Relaxed structures from a DFT study of these cases:
- Ta (Im-3m)
- pseudomorphic Ta on Au(111)

They can include metastable forms and reference structures, such as a clean host or a free molecule. Learned potentials proposed many of the starting structures, and made any amorphous part.

Whole layers (Au8Ta), relaxed in r2SCAN+rVV10 with the first 2 atoms held:
9
Lattice="2.8996 0 0 1.4498 2.5112 0 0 0 38.6" pbc="T T F"
Au 1.45 0.837 2
Au 2.9 1.674 4.367
Au 0 0 6.73
Au 1.45 0.838 9.103
Au 2.9 1.675 11.474
Au 2.9 0.001 13.849
Au 1.45 0.838 16.241
Au 2.9 1.675 18.647
Ta 2.9 0.001 20.931

Whole layers (Au8Ta, net moment 0.1 μB), relaxed in r2SCAN+rVV10 with the first 2 atoms held:
9
Lattice="2.8996 0 0 1.4498 2.5112 0 0 0 38.6" pbc="T T F"
Au 1.45 0.837 2
Au 2.9 1.674 4.367
Au 0 0 6.731
Au 1.45 0.837 9.103
Au 2.9 1.674 11.474
Au 0 0 13.851
Au 1.45 0.837 16.242
Au 2.9 1.674 18.665
Ta 1.45 0.837 20.955

Whole layers (Au8Ta), relaxed in PBEsol with the first 2 atoms held:
9
Lattice="2.8872 0 0 1.4436 2.5004 0 0 0 38.4352" pbc="T T F"
Au 1.444 0.834 1.992
Au 2.887 1.667 4.349
Au 0 0 6.698
Au 1.444 0.834 9.058
Au 2.887 1.667 11.416
Au 2.887 0 13.778
Au 1.444 0.834 16.155
Au 2.887 1.667 18.549
Ta 2.887 0.001 20.825

Whole layers (Au8Ta), relaxed in rev-vdW-DF2 with the first 2 atoms held:
9
Lattice="2.9225 0 0 1.4612 2.5309 0 0 0 38.9042" pbc="T T F"
Au 1.461 0.844 2.016
Au 2.922 1.687 4.402
Au 0 0 6.782
Au 1.461 0.844 9.172
Au 2.922 1.688 11.56
Au 0 0 13.953
Au 1.461 0.844 16.363
Au 2.922 1.688 18.787
Ta 0 0 21.07

Whole layers (Au8Ta), relaxed in RPBE with the first 2 atoms held:
9
Lattice="2.9686 0 0 1.4843 2.5709 0 0 0 39.5179" pbc="T T F"
Au 1.484 0.857 2.048
Au 2.969 1.714 4.471
Au 1.484 2.57 6.89
Au 1.484 0.856 9.32
Au 2.969 1.713 11.748
Au 0 0 14.182
Au 1.484 0.858 16.637
Au 2.969 1.717 19.103
Ta 2.969 0.004 21.398

Whole layers (Au8Ta2), relaxed in r2SCAN+rVV10 with the first 2 atoms held:
10
Lattice="2.8996 0 0 1.4498 2.5112 0 0 0 38.6" pbc="T T F"
Au 1.45 0.837 2
Au 2.9 1.674 4.367
Au 0.002 0.002 6.73
Au 1.455 0.84 9.103
Au 2.912 1.677 11.473
Au 0.016 0.003 13.849
Au 1.468 0.841 16.235
Au 2.929 1.673 18.639
Ta 0.025 0.002 20.949
Ta 0.735 1.265 23.321

Whole layers (Au8Ta2), relaxed in r2SCAN+rVV10 with the first 2 atoms held:
10
Lattice="2.8996 0 0 1.4498 2.5112 0 0 0 38.6" pbc="T T F"
Au 1.45 0.837 2
Au 2.9 1.674 4.367
Au 2.899 0.001 6.73
Au 1.448 0.838 9.103
Au 2.893 1.674 11.474
Au 2.891 0 13.849
Au 1.438 0.837 16.235
Au 2.877 1.669 18.639
Ta 4.332 2.508 20.95
Ta 2.173 1.262 23.322

Whole layers (Au8Ta2), relaxed in PBEsol with the first 2 atoms held:
10
Lattice="2.8872 0 0 1.4436 2.5004 0 0 0 38.4352" pbc="T T F"
Au 1.444 0.834 1.992
Au 2.887 1.667 4.349
Au 0.004 0.001 6.698
Au 1.45 0.836 9.059
Au 2.9 1.669 11.418
Au 0.014 0.004 13.78
Au 1.461 0.838 16.153
Au 2.914 1.667 18.545
Ta 0.027 0 20.852
Ta 0.729 1.261 23.215

Whole layers (Au8Ta2), relaxed in rev-vdW-DF2 with the first 2 atoms held:
10
Lattice="2.9225 0 0 1.4612 2.5309 0 0 0 38.9042" pbc="T T F"
Au 1.461 0.844 2.016
Au 2.922 1.687 4.402
Au 0 0 6.782
Au 1.462 0.842 9.172
Au 2.925 1.684 11.561
Au 1.462 2.528 13.955
Au 1.462 0.84 16.359
Au 2.931 1.679 18.781
Ta 1.469 2.523 21.096
Ta 3.644 1.265 23.454

Whole layers (Au8Ta2), relaxed in RPBE with the first 2 atoms held:
10
Lattice="2.9686 0 0 1.4843 2.5709 0 0 0 39.5179" pbc="T T F"
Au 1.484 0.857 2.048
Au 2.969 1.714 4.471
Au 2.968 0.002 6.888
Au 1.484 0.859 9.317
Au 2.972 1.716 11.743
Au 0.004 0.002 14.177
Au 1.488 0.86 16.624
Au 2.979 1.714 19.089
Ta 0.01 0 21.421
Ta 3.709 1.293 23.787

Whole layers (Au8Ta3), relaxed in r2SCAN+rVV10 with the first 2 atoms held:
11
Lattice="2.8996 0 0 1.4498 2.5112 0 0 0 38.6" pbc="T T F"
Au 1.45 0.837 2
Au 2.9 1.674 4.367
Au 4.343 2.506 6.73
Au 1.438 0.826 9.102
Au 2.884 1.657 11.473
Au 4.33 2.49 13.848
Au 1.426 0.814 16.237
Au 2.878 1.647 18.644
Ta 4.303 2.499 20.956
Ta 3.561 1.253 23.396
Ta 2.828 0.002 25.775

Whole layers (Au8Ta3), relaxed in PBEsol with the first 2 atoms held:
11
Lattice="2.8872 0 0 1.4436 2.5004 0 0 0 38.4352" pbc="T T F"
Au 1.444 0.834 1.992
Au 2.887 1.667 4.349
Au 0 0.001 6.698
Au 1.444 0.834 9.059
Au 2.89 1.666 11.418
Au 1.447 2.499 13.78
Au 1.446 0.832 16.155
Au 2.893 1.663 18.55
Ta 2.869 0.009 20.858
Ta 3.569 1.272 23.289
Ta 2.839 0.026 25.652

Whole layers (Au8Ta3), relaxed in rev-vdW-DF2 with the first 2 atoms held:
11
Lattice="2.9225 0 0 1.4612 2.5309 0 0 0 38.9042" pbc="T T F"
Au 1.461 0.844 2.016
Au 2.922 1.687 4.402
Au 1.461 2.53 6.782
Au 1.462 0.84 9.172
Au 2.926 1.681 11.56
Au 1.467 2.522 13.953
Au 1.467 0.833 16.361
Au 2.932 1.674 18.786
Ta 2.908 0 21.102
Ta 3.619 1.277 23.535
Ta 2.881 0.015 25.9

Whole layers (Au8Ta3), relaxed in RPBE with the first 2 atoms held:
11
Lattice="2.9686 0 0 1.4843 2.5709 0 0 0 39.5179" pbc="T T F"
Au 1.484 0.857 2.048
Au 2.969 1.714 4.471
Au 2.966 0 6.888
Au 1.481 0.856 9.316
Au 2.965 1.711 11.743
Au 1.481 2.566 14.175
Au 1.48 0.852 16.626
Au 2.966 1.708 19.097
Ta 2.945 0.006 21.43
Ta 3.672 1.3 23.882
Ta 2.923 0.018 26.264

Whole layers (Au8Ta), relaxed in r2SCAN+rVV10 with the first 2 atoms held:
9
Lattice="2.8996 0 0 1.4498 2.5112 0 0 0 38.6" pbc="T T F"
Au 1.45 0.837 2
Au 2.9 1.674 4.367
Au 1.45 2.511 6.729
Au 1.45 0.836 9.1
Au 2.9 1.672 11.469
Au 1.45 2.509 13.866
Au 1.45 0.834 16.265
Ta 2.9 1.672 18.577
Au 1.45 2.509 20.887

Whole layers (Au8Ta), relaxed in r2SCAN+rVV10 with the first 2 atoms held:
9
Lattice="2.8996 0 0 1.4498 2.5112 0 0 0 38.6" pbc="T T F"
Au 1.45 0.837 2
Au 2.9 1.674 4.367
Au 1.454 2.51 6.729
Au 1.458 0.834 9.102
Au 2.911 1.67 11.473
Au 1.465 2.506 13.874
Au 1.469 0.832 16.282
Ta 2.919 1.669 18.574
Au 1.469 0.831 20.865

Whole layers (Au8Ta), relaxed in PBEsol with the first 2 atoms held:
9
Lattice="2.8872 0 0 1.4436 2.5004 0 0 0 38.4352" pbc="T T F"
Au 1.444 0.834 1.992
Au 2.887 1.667 4.349
Au 0.001 0 6.698
Au 1.445 0.833 9.058
Au 2.889 1.666 11.417
Au 1.446 2.5 13.803
Au 1.446 0.833 16.201
Ta 2.889 1.666 18.486
Au 1.445 0.833 20.771

Whole layers (Au8Ta), relaxed in rev-vdW-DF2 with the first 2 atoms held:
9
Lattice="2.9225 0 0 1.4612 2.5309 0 0 0 38.9042" pbc="T T F"
Au 1.461 0.844 2.016
Au 2.922 1.687 4.402
Au 1.463 2.531 6.782
Au 1.464 0.843 9.172
Au 2.927 1.686 11.562
Au 1.466 2.529 13.982
Au 1.466 0.842 16.407
Ta 2.927 1.686 18.7
Au 1.465 0.842 20.993

Whole layers (Au8Ta), relaxed in RPBE with the first 2 atoms held:
9
Lattice="2.9686 0 0 1.4843 2.5709 0 0 0 39.5179" pbc="T T F"
Au 1.484 0.857 2.048
Au 2.969 1.714 4.471
Au 1.488 2.57 6.89
Au 1.491 0.855 9.32
Au 2.978 1.711 11.749
Au 1.496 2.567 14.214
Au 1.496 0.853 16.685
Ta 2.981 1.71 18.995
Au 1.496 0.853 21.307
